Relaxed surfaces of Ta2Li2TeO9 (R3c)

Miller indices refer to the conventional cell with roughly a = 5.0 Å, c = 40.2 Å. A slab's termination, or an adsorbate's site, needn't be the most stable one. Unless it was free, the lattice is the bulk crystal's, which may come from another functional.

A (01-18) slab (16 Li, 72 O, 16 Ta and 8 Te atoms), relaxed in r2SCAN with the first 44 atoms held:
112
Lattice="5.0044 0 0 0 17.6942 0 0 0 27.5934" pbc="T T F"
O 0.905 5.064 11.493
O 4.1 13.911 11.493
Ta 0 3.392 11.787
Ta 0 12.239 11.787
O 1.567 7.764 11.858
O 3.438 16.611 11.858
O 4.197 1.531 12.143
Ta 2.502 6.016 12.143
O 0.808 10.378 12.143
Ta 2.502 14.863 12.143
O 3.413 4.288 12.393
O 1.591 13.135 12.393
Te 0 8.661 12.517
Te 0 17.508 12.517
O 4.146 6.963 12.786
O 0.858 15.81 12.786
Li 2.502 2.621 13.03
Li 2.502 11.469 13.03
O 1.62 0.612 13.208
O 3.384 9.459 13.208
O 0.686 3.264 13.58
O 4.318 12.111 13.58
O 1.794 5.905 14.013
O 3.21 14.752 14.013
O 0.812 8.545 14.268
O 4.192 17.392 14.268
Li 0 6.57 14.528
Li 0 15.417 14.528
O 3.407 2.233 14.775
O 1.597 11.081 14.775
Ta 2.502 0.562 15.069
O 4.069 4.934 15.139
Ta 2.502 9.409 15.069
O 0.936 13.781 15.139
Ta 0 3.185 15.425
O 3.31 7.547 15.425
Ta 0 12.032 15.425
O 1.695 16.394 15.425
O 0.911 1.457 15.675
O 4.093 10.304 15.675
Te 2.502 5.83 15.798
Te 2.502 14.677 15.798
O 1.644 4.133 16.068
O 3.361 12.98 16.068
O 3.233 2.634 7.441
O 1.771 11.481 7.441
Li 4.838 3.564 7.509
Li 0.167 12.411 7.509
O 4.014 5.335 7.738
O 0.991 14.182 7.738
O 3.505 7.959 8.189
O 1.499 16.806 8.189
O 0.825 1.754 8.484
O 4.18 10.601 8.484
Ta 2.686 6.219 8.559
O 0.979 7.276 8.59
Ta 2.319 15.066 8.559
O 4.025 16.123 8.59
O 1.635 4.428 8.795
O 3.37 13.275 8.795
Ta 0.045 0.023 8.976
Ta 4.96 8.87 8.976
Te 2.488 2.652 9.089
Te 2.517 11.499 9.089
O 3.328 0.917 9.497
Li 0.022 5.183 9.528
O 1.676 9.764 9.497
Li 4.982 14.03 9.528
O 4.066 3.432 10.033
O 0.938 12.279 10.033
O 3.249 6.145 10.346
O 1.755 14.992 10.346
O 4.264 8.693 10.747
O 0.74 17.54 10.747
O 1.636 2.527 10.912
O 3.368 11.374 10.912
Li 2.53 0.641 11.195
Li 2.475 9.488 11.195
Li 4.977 8.463 16.286
Li 0.028 17.31 16.286
O 0.943 6.642 16.535
O 4.061 15.489 16.535
O 3.248 0.441 16.894
O 1.757 9.288 16.894
O 4.241 3.021 17.301
O 0.763 11.868 17.301
O 3.355 5.697 17.563
O 1.649 14.544 17.563
Li 2.425 3.862 17.922
Li 2.579 12.709 17.922
O 4.104 8.295 18.101
O 0.9 17.142 18.101
Ta 2.582 0.254 18.598
Ta 4.918 6.528 18.555
Ta 2.423 9.101 18.598
Ta 0.086 15.375 18.555
O 1.513 2.056 18.91
O 0.857 4.635 18.864
O 3.491 10.903 18.91
O 4.148 13.482 18.864
Te 4.86 2.956 19.06
O 1.614 7.495 19.129
Te 0.144 11.804 19.06
O 3.39 16.343 19.129
O 4.032 1.271 19.457
O 0.973 10.118 19.457
O 3.523 3.786 19.959
Li 2.61 5.474 20.029
O 1.482 12.633 19.959
Li 2.395 14.321 20.029
O 4.182 6.488 20.15
O 0.823 15.336 20.15
